Relaxed point defects in LiAlSe2 (I-42d)

Each is one defect in a periodic cell, named by the atoms that it adds and removes. Nearby atoms may have rearranged, and its site needn't be the most stable one. Unless it was free, the lattice is the bulk crystal's, which may come from another functional.

One Se vacancy (Al12Li12Se23, charge +2), relaxed in r2SCAN+rVV10:
47
Lattice="-8.7593 2.9198 -5.3651 -2.9198 8.7593 5.3651 2.9198 8.7593 -5.3651" pbc="T T T"
Li -5.908 8.715 -8.194
Li -6.014 14.779 -7.903
Al -2.585 11.178 -7.597
Se -7.25 12.976 -6.761
Se -7.389 7.226 -6.701
Se -4.465 10.209 -6.686
Al -5.515 6.277 -5.782
Al -5.867 17.476 -5.354
Al -5.843 11.685 -5.338
Li -2.928 14.626 -5.321
Li -2.916 8.69 -5.226
Se 1.287 7.287 -4.034
Se -7.193 10.234 -4.027
Se -1.32 10.244 -4.032
Se -4.454 13.103 -4.039
Se -7.183 16 -4.043
Se -4.542 7.227 -3.919
Li -2.869 5.762 -2.679
Al -0.025 8.75 -2.692
Al -5.884 8.808 -2.662
Li -8.809 11.67 -2.729
Li -2.894 11.67 -2.653
Al -5.783 14.574 -2.742
Li -2.883 17.494 -2.663
Se -1.51 7.44 -1.378
Se -7.315 13.264 -1.393
Se -1.449 13.282 -1.35
Se -1.445 1.632 -1.324
Se -4.406 4.232 -1.305
Se -7.29 7.422 -1.326
Se -10.192 10.116 -1.309
Se -4.404 10.118 -1.347
Se -4.418 15.94 -1.343
Li -0.2 17.36 -0.16
Li 0.002 11.646 -0.073
Li -0.045 5.953 -0.003
Al -2.943 8.774 -0.017
Li -5.814 11.719 -0.002
Al -2.939 14.587 -0.031
Al -2.869 2.956 0.063
Se -1.563 4.464 1.335
Se -4.255 7.317 1.342
Se -7.401 10.214 1.308
Se -1.57 10.22 1.303
Se -4.256 13.128 1.321
Al -2.919 11.651 2.612
Al -2.927 5.882 2.698

One Se vacancy (Al12Li12Se23, charge -2), loosely relaxed in r2SCAN+rVV10:
47
Lattice="-8.7593 2.9198 -5.3651 -2.9198 8.7593 5.3651 2.9198 8.7593 -5.3651" pbc="T T T"
Li -5.745 8.901 -8.139
Al -3.37 11.771 -8.143
Se -7.314 7.398 -6.957
Se -7.165 12.965 -6.754
Se -4.349 10.171 -6.46
Li -2.89 14.524 -5.352
Li -8.693 14.564 -5.434
Al -6.392 5.728 -5.303
Al -5.836 11.564 -5.305
Li -2.919 8.597 -5.184
Li -8.171 3.355 -5.084
Se 1.399 7.415 -4.159
Se -7.164 16.033 -4.051
Se -4.674 7.18 -4.035
Se -1.285 10.222 -4.001
Se -4.554 13.11 -3.967
Se -7.251 10.197 -3.947
Li -8.274 5.49 -2.991
Li -3.039 5.8 -2.697
Al -5.859 8.684 -2.689
Al 0.071 8.755 -2.705
Li -2.927 11.656 -2.682
Li -8.786 11.736 -2.643
Al -5.914 14.568 -2.623
Se -4.427 4.173 -1.358
Se -7.311 7.333 -1.353
Se -1.462 7.44 -1.391
Se -1.438 13.28 -1.359
Se -4.372 15.943 -1.374
Se -1.345 1.642 -1.304
Se -10.197 10.116 -1.272
Se -4.423 10.069 -1.339
Se -7.429 13.336 -1.294
Al -2.906 2.953 -0.026
Li -0.014 5.812 -0.038
Al -8.701 8.729 0.012
Al -2.911 8.77 -0.024
Li -6.003 11.669 -0.043
Al -2.895 14.643 -0.025
Se -4.303 13.168 1.229
Se -4.197 7.285 1.344
Se -1.602 10.262 1.299
Se -1.52 4.321 1.406
Se -7.496 10.211 1.391
Al -2.933 11.8 2.63
Al -2.841 5.846 2.703
Li -5.806 8.834 2.696

One Se vacancy (Al12Li12Se23, charge -1, atomic moments summing to 0.4 μB), relaxed in r2SCAN+rVV10:
47
Lattice="-8.7593 2.9198 -5.3651 -2.9198 8.7593 5.3651 2.9198 8.7593 -5.3651" pbc="T T T"
Li -5.815 8.793 -8.033
Se -7.285 7.213 -6.759
Se -7.21 13.021 -6.789
Se -4.355 10.333 -6.66
Al -5.836 11.636 -5.371
Li -8.718 14.583 -5.418
Li -2.906 14.563 -5.354
Li -2.969 8.698 -5.333
Al -5.811 17.5 -5.341
Li -8.439 3.143 -5.158
Al -6.172 5.609 -5.178
Se 1.381 7.343 -4.079
Se -4.619 7.212 -4.043
Se -7.2 10.207 -4.02
Se -1.323 10.215 -4.048
Se -4.556 13.134 -3.994
Se -7.179 16.041 -4.02
Al -6.064 3.107 -2.856
Li -8.494 5.68 -2.899
Li -2.955 5.85 -2.706
Al -5.847 8.716 -2.702
Al 0.034 8.769 -2.718
Li -8.757 11.684 -2.673
Li -2.93 11.672 -2.708
Al -5.913 14.563 -2.619
Se -4.389 4.241 -1.382
Se -7.315 7.38 -1.358
Se -1.447 7.447 -1.374
Se -4.394 10.077 -1.358
Se -1.454 13.272 -1.359
Se -1.37 1.602 -1.276
Se -10.21 10.107 -1.289
Se -7.384 13.257 -1.274
Se -4.389 15.918 -1.343
Al -2.924 2.947 -0.029
Li -0.005 5.816 -0.046
Al -2.911 8.768 -0.017
Li -5.896 11.653 -0.018
Al -2.905 14.611 -0.005
Se -4.228 7.303 1.346
Se -1.581 10.233 1.319
Se -4.259 13.137 1.305
Se -1.557 4.357 1.368
Se -7.468 10.228 1.373
Al -2.885 5.852 2.696
Li -5.826 8.8 2.725
Al -2.9 11.729 2.679

One Li vacancy (Al12Li11Se24, charge -1), relaxed in r2SCAN+rVV10:
47
Lattice="-8.7593 2.9198 -5.3651 -2.9198 8.7593 5.3651 2.9198 8.7593 -5.3651" pbc="T T T"
Li -5.864 8.803 -8.106
Se -7.282 7.186 -6.723
Se -4.386 10.358 -6.716
Se -7.305 13.012 -6.712
Al -5.865 5.818 -5.353
Li -2.922 8.769 -5.378
Al -5.849 11.68 -5.375
Se -7.195 4.312 -4.114
Se 1.357 7.357 -4.097
Se -4.513 7.3 -4.032
Se -7.181 10.224 -4.014
Se -1.337 10.228 -4.034
Se -4.51 13.136 -4.027
Se -7.168 16.044 -4.029
Li -8.735 5.788 -2.754
Al -5.858 2.938 -2.733
Li -2.923 5.834 -2.688
Al 0.022 8.743 -2.73
Al -5.844 8.751 -2.686
Li -2.917 11.675 -2.688
Al -5.841 14.597 -2.678
Li -8.814 11.651 -2.632
Se -4.39 4.249 -1.356
Se -7.313 7.418 -1.361
Se -1.456 7.434 -1.359
Se -1.406 1.569 -1.265
Se -10.275 10.113 -1.263
Se -4.384 10.087 -1.34
Se -7.298 13.265 -1.341
Se -1.476 13.266 -1.347
Se -4.381 15.925 -1.336
Al -2.902 2.912 -0.031
Li -5.837 5.841 -0.009
Li -0.004 5.831 -0.009
Al -8.78 8.771 -0.025
Al -2.912 8.756 0.001
Li -5.85 11.673 0.016
Li -0.014 11.68 -0.007
Al -2.901 14.614 0.031
Se -1.596 4.39 1.346
Se -4.244 7.293 1.336
Se -1.595 10.223 1.346
Se -7.416 10.188 1.356
Se -4.246 13.13 1.35
Al -2.896 5.859 2.72
Li -5.794 8.775 2.738
Al -2.944 11.659 2.726

One Al vacancy (Al11Li12Se24, charge -3), loosely relaxed in r2SCAN+rVV10:
47
Lattice="-8.7593 2.9198 -5.3651 -2.9198 8.7593 5.3651 2.9198 8.7593 -5.3651" pbc="T T T"
Li -5.839 11.664 -10.671
Li -5.757 8.876 -7.977
Al -2.932 11.577 -8.037
Li -5.909 14.475 -7.965
Se -7.312 7.186 -6.717
Se -4.375 10.44 -6.723
Se -7.344 12.989 -6.666
Li -3.058 8.85 -5.451
Al -5.833 5.844 -5.375
Al -0.04 11.692 -5.364
Li -8.689 14.555 -5.398
Al -5.814 17.475 -5.358
Li -8.716 8.839 -5.292
Li -2.967 14.48 -5.277
Se -1.393 10.227 -4.078
Se -7.136 4.37 -4.046
Se -4.523 7.289 -4.016
Se 1.292 7.324 -3.989
Se -7.136 10.183 -4.031
Se -4.542 13.137 -4.006
Se -7.162 16.087 -3.986
Li -2.915 5.85 -2.722
Al -5.965 8.755 -2.722
Li -8.646 11.593 -2.744
Li -3.008 11.738 -2.741
Al -5.726 14.583 -2.732
Al 0.012 14.58 -2.658
Li -2.947 17.512 -2.685
Al 0.003 8.899 -2.628
Se -4.34 4.255 -1.4
Se -1.482 7.427 -1.368
Se -4.383 10.031 -1.353
Se -7.304 13.317 -1.374
Se -1.462 1.591 -1.331
Se -7.293 7.344 -1.294
Se -10.211 10.079 -1.32
Se -1.458 13.273 -1.309
Se -4.402 15.989 -1.27
Li -5.826 11.696 -0.13
Al -2.927 8.736 -0.011
Al -2.913 14.647 0.004
Se -1.59 4.375 1.34
Se -7.36 10.235 1.255
Se -4.242 13.119 1.308
Se -4.246 7.275 1.362
Se -1.599 10.195 1.359
Al -2.911 11.676 2.682

One Al vacancy (Al11Li12Se24, charge -2, atomic moments summing to 0.6 μB), loosely relaxed in r2SCAN+rVV10:
47
Lattice="-8.7593 2.9198 -5.3651 -2.9198 8.7593 5.3651 2.9198 8.7593 -5.3651" pbc="T T T"
Li -5.832 11.674 -10.688
Al -2.918 11.621 -8.052
Li -5.783 8.873 -7.994
Li -5.847 14.458 -7.961
Se -7.313 7.196 -6.725
Se -4.433 10.52 -6.731
Se -7.312 12.898 -6.682
Li -3.052 8.882 -5.458
Al -5.831 5.869 -5.384
Al -0.013 11.689 -5.361
Li -8.685 14.526 -5.352
Al -5.815 17.487 -5.362
Li -8.727 8.809 -5.308
Li -2.969 14.487 -5.299
Se -7.128 4.386 -4.058
Se -4.523 7.333 -4.037
Se 1.306 7.3 -4.022
Se -7.192 10.235 -4.005
Se -1.37 10.231 -4.049
Se -4.555 13.12 -4.008
Se -7.155 16.084 -3.989
Li -2.932 5.854 -2.739
Al -5.921 8.801 -2.723
Al -0.013 8.803 -2.667
Li -8.7 11.643 -2.692
Li -2.989 11.732 -2.726
Al -5.749 14.577 -2.717
Al 0.014 14.569 -2.656
Li -2.925 17.502 -2.686
Se -4.335 4.259 -1.382
Se -1.49 7.404 -1.361
Se -7.304 13.315 -1.359
Se -1.455 1.588 -1.334
Se -7.286 7.383 -1.326
Se -10.218 10.078 -1.318
Se -4.37 10.057 -1.344
Se -1.45 13.247 -1.309
Se -4.399 15.984 -1.287
Li -5.837 11.692 -0.099
Al -2.932 8.728 -0.004
Al -2.923 14.62 -0.012
Se -7.372 10.223 1.288
Se -4.254 13.121 1.309
Se -1.568 4.343 1.377
Se -4.246 7.254 1.354
Se -1.604 10.193 1.357
Al -2.919 11.682 2.677

One interstitial Se atom (Al12Li12Se25, charge -2), loosely relaxed in r2SCAN+rVV10:
49
Lattice="-8.7593 2.9198 -5.3651 -2.9198 8.7593 5.3651 2.9198 8.7593 -5.3651" pbc="T T T"
Li -5.797 11.678 -10.539
Li -5.924 8.758 -7.973
Al -2.919 11.68 -7.956
Se -7.269 13.019 -6.745
Se -4.378 10.323 -6.633
Se -7.123 7.092 -6.518
Li -2.799 8.462 -5.489
Se -2.863 5.91 -5.394
Al -5.482 5.76 -5.31
Al -5.877 11.671 -5.321
Li -8.729 14.627 -5.333
Li -2.976 14.599 -5.33
Al -5.944 17.55 -5.198
Se -7.309 10.197 -4.1
Se -1.329 10.182 -4.089
Se 1.274 7.249 -4.042
Se -4.573 13.131 -3.978
Se -7.052 4.431 -3.941
Se -7.211 16.065 -3.861
Se -4.71 7.501 -3.692
Li -2.887 5.797 -2.807
Li -9.052 11.374 -2.841
Li -8.688 5.874 -2.677
Al 0.022 8.762 -2.732
Li -2.963 11.629 -2.716
Al -0.078 14.546 -2.663
Al -6.052 8.931 -2.511
Al -5.846 14.591 -2.452
Se -3.889 16.131 -1.915
Se -7.721 13.027 -1.764
Se -1.479 7.447 -1.446
Se -1.319 1.533 -1.253
Se -4.325 4.249 -1.3
Se -1.538 13.225 -1.333
Se -7.427 7.498 -1.189
Se -10.359 10.034 -1.245
Se -4.513 10.239 -1.211
Li -0.038 5.759 -0.133
Al -2.937 8.791 -0.128
Al -3.148 14.664 -0.098
Al -2.856 2.884 -0.006
Li -5.957 12.075 -0.024
Se -4.15 7.26 1.201
Se -1.53 10.111 1.242
Se -7.457 10.356 1.301
Se -1.576 4.369 1.375
Se -3.919 12.961 1.581
Li -5.518 9.068 2.316
Al -2.615 11.542 2.834

One interstitial Se atom (Al12Li12Se25, charge -1, atomic moments summing to 0.6 μB), loosely relaxed in r2SCAN+rVV10:
49
Lattice="-8.7593 2.9198 -5.3651 -2.9198 8.7593 5.3651 2.9198 8.7593 -5.3651" pbc="T T T"
Li -5.934 8.771 -8.033
Al -2.988 11.714 -7.941
Li -5.862 14.571 -7.907
Se -7.329 7.128 -6.711
Se -4.487 10.349 -6.655
Se -7.358 12.958 -6.672
Se -2.314 6.965 -5.563
Al -5.964 5.775 -5.302
Al -5.986 11.597 -5.272
Li -8.667 14.577 -5.246
Al -5.927 17.499 -5.167
Li -3.009 14.516 -5.037
Li -3.28 9.07 -4.927
Se 1.333 7.29 -4.13
Se -7.346 10.11 -3.967
Se -1.31 10.316 -4.01
Se -7.307 4.334 -3.942
Se -4.712 12.984 -3.872
Se -4.819 7.251 -3.812
Se -7.199 16.045 -3.806
Li -2.883 5.771 -3.006
Al 0.033 8.759 -2.8
Al 0.094 14.483 -2.663
Li -8.82 11.593 -2.605
Li -2.929 11.709 -2.584
Al -6.062 8.727 -2.494
Al -5.791 14.689 -2.383
Se -3.526 15.71 -2.403
Se -1.442 7.375 -1.564
Se -1.444 1.571 -1.379
Se -4.397 4.321 -1.319
Se -10.227 10.022 -1.267
Se -4.434 10.034 -1.29
Se -7.454 13.208 -1.304
Se -1.331 13.178 -1.271
Se -7.392 7.367 -1.078
Al -2.978 14.686 -0.21
Al -2.906 2.941 -0.056
Li -0.075 5.803 -0.101
Al -2.778 8.716 -0.142
Li -5.906 11.714 0
Li -0.021 17.495 -0.04
Se -3.962 7.18 1.175
Se -4.103 12.983 1.234
Se -1.49 4.298 1.324
Se -1.498 10.113 1.313
Se -7.512 10.305 1.399
Li -5.495 9.047 2.189
Al -2.849 11.589 2.629

One interstitial Se atom (Al12Li12Se25, charge -3, atomic moments summing to 0.4 μB), loosely relaxed in r2SCAN+rVV10:
49
Lattice="-8.7593 2.9198 -5.3651 -2.9198 8.7593 5.3651 2.9198 8.7593 -5.3651" pbc="T T T"
Li -5.773 11.638 -10.494
Li -5.965 8.738 -7.981
Al -2.935 11.693 -7.951
Se -7.271 13.014 -6.757
Se -4.392 10.308 -6.647
Se -7.111 7.051 -6.514
Li -2.796 8.472 -5.5
Se -2.915 5.939 -5.373
Al -5.436 5.753 -5.333
Al -5.884 11.66 -5.326
Li -8.733 14.633 -5.347
Li -2.968 14.615 -5.277
Al -5.946 17.557 -5.17
Se 1.259 7.218 -4.067
Se -7.313 10.165 -4.134
Se -1.332 10.188 -4.091
Se -4.581 13.118 -3.984
Se -7.051 4.447 -3.937
Se -7.238 16.064 -3.864
Se -4.737 7.525 -3.624
Li -9.042 11.386 -2.897
Li -2.907 5.817 -2.778
Al 0.033 8.749 -2.764
Li -8.678 5.896 -2.667
Li -2.951 11.653 -2.698
Al 0.004 14.515 -2.671
Al -6.054 8.968 -2.471
Al -5.861 14.584 -2.441
Se -3.958 16.178 -2.01
Se -7.668 12.949 -1.789
Se -1.477 7.481 -1.442
Se -1.466 13.229 -1.367
Se -4.341 4.243 -1.281
Se -10.316 10.049 -1.257
Se -1.333 1.433 -1.219
Se -4.507 10.279 -1.168
Se -7.419 7.509 -1.149
Li -0.03 5.739 -0.223
Al -3.2 14.621 -0.188
Al -2.927 8.812 -0.111
Al -2.841 2.862 -0.035
Li -5.913 12.128 0.013
Se -4.104 7.249 1.218
Se -1.523 4.359 1.295
Se -1.552 10.152 1.26
Se -7.468 10.402 1.289
Se -3.978 12.977 1.726
Li -5.532 9.072 2.264
Al -2.683 11.526 2.893

One interstitial Al atom (Al13Li12Se24, charge +3), loosely relaxed in r2SCAN+rVV10:
49
Lattice="-8.7593 2.9198 -5.3651 -2.9198 8.7593 5.3651 2.9198 8.7593 -5.3651" pbc="T T T"
Li -5.806 11.703 -10.62
Li -5.787 8.786 -7.983
Al -2.902 11.699 -8.008
Li -5.744 14.589 -7.949
Se -4.38 10.391 -6.675
Se -7.308 13.038 -6.716
Se -7.255 7.234 -6.637
Li -2.942 8.818 -5.398
Al -5.84 11.735 -5.386
Li -8.549 14.711 -5.429
Al -5.817 5.862 -5.296
Li -8.738 8.745 -5.27
Al 0.028 11.644 -5.345
Se -1.291 10.146 -4.055
Se -4.546 13.229 -4.06
Se -7.139 4.41 -3.975
Se 1.389 7.288 -3.958
Se -4.478 7.385 -4.011
Se -7.202 10.313 -4.007
Se -7.182 16.131 -3.994
Li -2.954 11.651 -3.13
Al -5.971 8.741 -2.807
Al 0.03 8.757 -2.663
Al -5.857 14.653 -2.688
Li -3.05 5.917 -2.606
Li -8.682 11.629 -2.514
Se -1.607 13.265 -1.363
Se -1.44 1.515 -1.303
Se -4.317 4.237 -1.311
Se -1.394 7.337 -1.339
Se -7.239 7.498 -1.283
Se -10.274 10.092 -1.296
Se -4.239 10.096 -1.311
Se -7.309 13.335 -1.335
Se -4.413 16.005 -1.335
Al -2.905 11.679 -0.161
Li -5.817 5.811 -0.052
Al -2.879 8.548 0.006
Al -8.749 8.799 0.039
Li -6.038 11.663 -0.03
Al -2.927 14.813 0.008
Se -1.616 10.291 1.294
Se -4.175 13.064 1.299
Se -1.517 4.292 1.393
Se -4.26 7.235 1.38
Se -7.42 10.23 1.384
Al -2.77 5.845 2.588
Li -5.847 8.77 2.673
Al -2.889 11.686 2.947

Se in place of one Li atom (Al12Li11Se25, charge -1), loosely relaxed in r2SCAN+rVV10:
48
Lattice="-8.7593 2.9198 -5.3651 -2.9198 8.7593 5.3651 2.9198 8.7593 -5.3651" pbc="T T T"
Li -5.907 8.809 -8.067
Se -7.325 7.173 -6.719
Se -4.412 10.366 -6.74
Se -7.336 13.064 -6.71
Li -2.95 8.799 -5.403
Al -5.865 11.701 -5.411
Al -0.087 11.718 -5.368
Li -2.89 14.441 -5.353
Al -5.895 5.822 -5.348
Al -5.532 17.265 -5.13
Se -7.223 4.377 -4.051
Se -4.524 7.331 -4.089
Se -7.197 10.232 -4.107
Se 1.244 7.353 -3.958
Se -1.417 10.25 -4.013
Se -4.546 13.126 -3.998
Se -7.15 16.023 -3.93
Li -8.868 5.895 -2.806
Al -5.9 2.94 -2.735
Li -2.973 5.891 -2.692
Al -5.871 8.762 -2.737
Al -0.074 8.794 -2.659
Li -8.965 11.727 -2.692
Li -2.91 11.745 -2.635
Al -5.875 14.525 -2.59
Li -2.859 17.491 -2.514
Se -9.425 9.431 -1.654
Se -4.415 4.253 -1.418
Se -7.151 7.242 -1.37
Se -4.461 10.155 -1.409
Se -1.553 7.478 -1.323
Se -7.376 13.195 -1.314
Se -1.483 13.375 -1.297
Se -4.426 15.895 -1.284
Se -1.475 1.629 -1.232
Li -0.096 5.823 -0.027
Al -3.045 8.817 -0.035
Li -5.897 11.648 0.031
Li -0.003 11.765 -0.042
Al -2.959 14.618 0.113
Se -4.445 7.345 1.2
Se -1.678 10.317 1.227
Se -1.801 4.497 1.326
Se -4.332 13.131 1.379
Se -7.343 10.171 1.488
Al -2.988 11.67 2.714
Al -3.068 6.126 2.758
Se -2.449 8.03 4.132

Se in place of one Li atom (Al12Li11Se25, charge -3), relaxed in r2SCAN+rVV10:
48
Lattice="-8.7593 2.9198 -5.3651 -2.9198 8.7593 5.3651 2.9198 8.7593 -5.3651" pbc="T T T"
Li -5.678 9.086 -8.517
Se -7.299 7.389 -6.769
Se -4.437 10.409 -6.78
Se -7.357 13.074 -6.761
Al -0.252 11.432 -5.684
Li -2.997 8.793 -5.553
Al -5.825 11.739 -5.443
Al -5.905 6.077 -5.309
Li -8.823 8.767 -4.997
Se 1.1 7.386 -4.08
Se -1.527 10.144 -4.081
Se -4.493 13.18 -4.053
Se -7.114 16.003 -4.111
Se -4.39 7.444 -4.029
Se -7.02 10.378 -3.943
Se -7.265 5.016 -3.783
Al -6.15 2.893 -3.169
Al -0.088 14.411 -2.876
Al -0.129 8.789 -2.671
Li -2.911 11.733 -2.713
Al -5.92 14.546 -2.703
Li -2.996 5.834 -2.58
Al -5.722 8.856 -2.63
Li -8.933 6.474 -2.546
Li -2.827 17.43 -2.547
Se -9.596 9.185 -2.388
Li -9.31 11.655 -1.938
Se -4.569 4.102 -1.586
Se -4.452 15.858 -1.357
Se -1.371 1.459 -1.266
Se -4.267 10.2 -1.253
Se -1.491 13.278 -1.275
Se -1.477 7.445 -1.206
Se -7.409 13.332 -1.248
Se -7.025 7.555 -1.147
Li -5.742 5.739 -0.102
Al -8.746 8.974 0
Al -2.925 8.786 0.129
Li -0.042 11.632 0.076
Li -5.913 11.659 0.062
Al -3.038 14.577 0.065
Se -10.294 10.765 0.303
Se -1.96 4.132 0.998
Se -4.317 7.268 1.351
Se -4.323 13.097 1.417
Se -7.218 10.135 1.507
Se -1.589 10.202 1.523
Al -2.954 11.708 2.833

Se in place of one Li atom (Al12Li11Se25, charge -2, atomic moments summing to 0.6 μB), relaxed in r2SCAN+rVV10:
48
Lattice="-8.7593 2.9198 -5.3651 -2.9198 8.7593 5.3651 2.9198 8.7593 -5.3651" pbc="T T T"
Li -5.865 8.87 -8.218
Li -6.061 14.979 -7.882
Se -4.461 10.406 -6.799
Se -7.313 7.302 -6.732
Se -7.39 13.045 -6.745
Al -0.108 11.476 -5.596
Li -2.979 8.835 -5.535
Al -5.875 11.722 -5.432
Al -5.871 6.026 -5.296
Li -8.814 8.784 -5.196
Se 1.213 7.338 -4.105
Se -1.447 10.164 -4.085
Se -4.55 13.189 -4.07
Se -7.161 16.093 -4.073
Se -4.433 7.474 -4.032
Se -7.147 10.349 -3.966
Se -7.168 4.935 -3.687
Al -5.985 2.87 -3.037
Al -0.225 14.417 -2.89
Li -2.974 11.686 -2.765
Al -0.081 8.743 -2.723
Al -5.903 14.619 -2.7
Li -3.011 5.843 -2.632
Al -5.815 8.851 -2.65
Li -2.733 17.399 -2.456
Li -9.031 11.738 -2.251
Se -9.884 9.391 -2.133
Se -4.468 4.105 -1.496
Se -1.498 7.437 -1.286
Se -4.344 10.182 -1.294
Se -1.573 13.221 -1.326
Se -7.344 13.359 -1.252
Se -4.43 15.887 -1.328
Se -1.288 1.464 -1.205
Se -7.198 7.564 -1.226
Li -5.851 5.753 -0.181
Li -0.047 11.684 0.036
Al -2.953 8.775 0.054
Al -8.733 9.004 0.101
Se -10.08 11.054 0.148
Li -5.919 11.645 0.093
Al -3.021 14.565 0.062
Se -1.828 4.229 1.102
Se -4.384 7.264 1.258
Se -1.605 10.211 1.423
Se -4.315 13.098 1.423
Se -7.162 10.072 1.601
Al -2.95 11.669 2.786

Li in place of one Se atom (Al12Li13Se23, charge +1), relaxed in r2SCAN+rVV10:
48
Lattice="-8.7593 2.9198 -5.3651 -2.9198 8.7593 5.3651 2.9198 8.7593 -5.3651" pbc="T T T"
Li -5.76 8.656 -7.927
Se -4.301 10.634 -7.063
Li -6.638 15.445 -7.02
Se -7.257 13.034 -6.873
Se -7.161 6.912 -6.464
Li -2.994 8.837 -5.625
Al -5.722 11.723 -5.51
Li -8.621 8.683 -5.379
Al -0.1 11.696 -5.405
Li -8.788 14.51 -5.29
Al -5.718 5.476 -5.044
Se -6.996 10.204 -4.165
Se -4.388 7.271 -4.078
Se -1.392 10.174 -4.106
Se -4.442 13.147 -4.085
Se -7.054 16.037 -4.101
Li -8.998 4.712 -3.956
Se 1.341 7.219 -3.96
Al -5.783 3.366 -3.067
Al -5.698 8.754 -2.759
Li -2.789 5.887 -2.7
Al -0.062 8.734 -2.732
Li -8.576 11.594 -2.74
Li -2.878 11.693 -2.715
Al -5.785 14.539 -2.685
Li -2.968 17.594 -2.62
Se -4.313 4.378 -1.395
Se -7.193 7.465 -1.378
Se -10.083 10.026 -1.397
Se -4.264 10.068 -1.366
Se -1.376 7.401 -1.276
Se -7.199 13.17 -1.333
Se -1.376 13.24 -1.331
Se -4.323 15.865 -1.324
Se -1.377 1.581 -1.163
Li -0.58 16.813 -0.698
Li -5.773 5.895 0.012
Al -2.859 8.748 0.023
Li -5.675 11.648 -0.048
Al -2.901 14.507 0.043
Al -8.571 8.833 0.05
Se -1.566 4.323 1.313
Se -7.322 10.35 1.337
Se -4.215 7.349 1.435
Se -1.514 10.135 1.423
Se -4.147 13.042 1.438
Al -2.871 5.815 2.642
Al -2.786 11.611 2.792

Li in place of one Se atom (Al12Li13Se23, charge +3), relaxed in r2SCAN+rVV10:
48
Lattice="-8.7593 2.9198 -5.3651 -2.9198 8.7593 5.3651 2.9198 8.7593 -5.3651" pbc="T T T"
Li -5.835 8.677 -8.26
Al -2.486 11.14 -7.625
Se -7.115 13.013 -6.884
Se -7.326 7.192 -6.754
Se -4.384 10.171 -6.759
Li -7.174 15.618 -6.795
Al -5.444 6.228 -5.87
Al -5.741 11.667 -5.412
Li -2.862 8.618 -5.255
Se 1.344 7.263 -4.051
Se -7.137 10.221 -4.144
Se -1.304 10.218 -4.056
Se -4.347 13.058 -4.096
Se -7.075 15.966 -4.132
Se -4.524 7.141 -3.965
Li -8.522 5.673 -3.167
Al -5.866 8.763 -2.77
Li -8.736 11.584 -2.778
Al -5.676 14.522 -2.803
Li -2.774 5.743 -2.742
Al 0.024 8.747 -2.74
Li -2.846 11.63 -2.638
Se -7.342 7.359 -1.472
Se -7.255 13.228 -1.507
Se -4.317 4.215 -1.358
Se -1.446 7.43 -1.412
Se -10.123 10.048 -1.355
Se -4.406 10.048 -1.413
Se -4.333 15.876 -1.375
Se -1.366 1.612 -1.262
Se -1.308 13.218 -1.344
Li -0.154 17.255 -0.232
Li -5.845 5.831 -0.09
Li -0.001 5.916 -0.062
Al -2.951 8.715 -0.085
Li -5.754 11.719 -0.106
Al -8.637 8.752 0.013
Al -2.855 14.534 -0.042
Al -2.853 2.926 0.056
Li -0.062 11.412 0.082
Se -1.514 4.423 1.344
Se -4.286 7.264 1.266
Se -7.25 10.197 1.286
Se -4.195 13.065 1.267
Se -1.619 10.073 1.355
Al -2.933 5.905 2.618
Al -2.894 11.612 2.609
Li -5.708 8.707 2.744

Li in place of one Se atom (Al12Li13Se23, charge -1), relaxed in r2SCAN+rVV10:
48
Lattice="-8.7593 2.9198 -5.3651 -2.9198 8.7593 5.3651 2.9198 8.7593 -5.3651" pbc="T T T"
Li -5.734 8.9 -8.123
Al -3.337 11.822 -7.88
Se -7.365 7.429 -6.969
Se -7.149 12.959 -6.742
Se -4.35 10.144 -6.411
Li -8.679 14.581 -5.462
Al -6.45 5.792 -5.395
Al -5.848 11.562 -5.276
Li -2.89 14.562 -5.285
Al -5.771 17.47 -5.326
Li -8.635 3.276 -5.226
Li -2.915 8.576 -5.119
Se -4.746 7.144 -4.059
Se 1.386 7.401 -4.124
Se -7.273 10.185 -3.953
Se -1.278 10.224 -3.975
Se -4.535 13.099 -3.956
Se -7.167 16.036 -4.035
Li -8.168 5.399 -2.92
Li -8.809 11.764 -2.774
Li -3.066 5.809 -2.706
Al -5.886 8.675 -2.695
Al 0.063 8.758 -2.672
Li -2.9 11.666 -2.659
Al -5.871 14.579 -2.646
Se -1.425 1.697 -1.359
Se -1.484 7.435 -1.397
Se -4.419 10.053 -1.382
Se -4.384 15.971 -1.37
Se -4.394 4.221 -1.26
Se -7.306 7.331 -1.323
Se -7.439 13.35 -1.347
Se -1.425 13.315 -1.349
Se -10.172 10.153 -1.242
Li -5.901 11.669 -0.094
Li -0.059 5.826 -0.031
Al -2.92 8.778 -0.038
Al -2.904 14.661 -0.039
Al -2.889 2.981 0.055
Li -8.832 11.937 0.2
Se -4.332 13.201 1.205
Se -1.626 10.305 1.263
Se -4.186 7.318 1.373
Se -7.485 10.242 1.402
Se -1.479 4.329 1.469
Al -2.967 11.822 2.591
Al -2.837 5.867 2.705
Li -5.809 8.831 2.694
